Relaxed surfaces of Sr2As3O9I (P-3)

Miller indices refer to the conventional cell with roughly a = 4.9 Å, c = 23.2 Å. A slab's termination, or an adsorbate's site, needn't be the most stable one. Unless it was free, the lattice is the bulk crystal's, which may come from another functional.

A (0001) slab (6 As, 2 I, 18 O and 4 Sr atoms), relaxed in r2SCAN+rVV10:
30
Lattice="4.8509 0 0 -2.4255 4.201 0 0 0 35.2835" pbc="T T F"
I 2.425 1.4 7.694
Sr 0 0 9.473
O -0.915 1.593 11.177
O 1.504 2.612 11.177
O -0.588 4.197 11.177
As 2.425 1.4 12.206
As 0 2.801 12.215
O 2.993 0.002 13.247
O 0.93 1.608 13.247
O 3.353 2.591 13.247
Sr 0 0 14.924
O 2.997 0 16.604
O 0.927 1.605 16.604
O -1.499 2.596 16.604
As 2.425 1.4 17.642
As 0 2.801 17.642
O 1.854 0 18.679
O -0.927 1.605 18.679
O 1.499 2.596 18.679
Sr 0 0 20.359
O -0.927 1.61 22.036
O 1.495 2.593 22.036
O -0.568 4.199 22.036
As 2.425 1.4 23.068
As 0 2.801 23.078
O 3.014 0.004 24.106
O 0.922 1.589 24.106
O 3.341 2.608 24.106
Sr 0 0 25.81
I 0 2.801 27.59
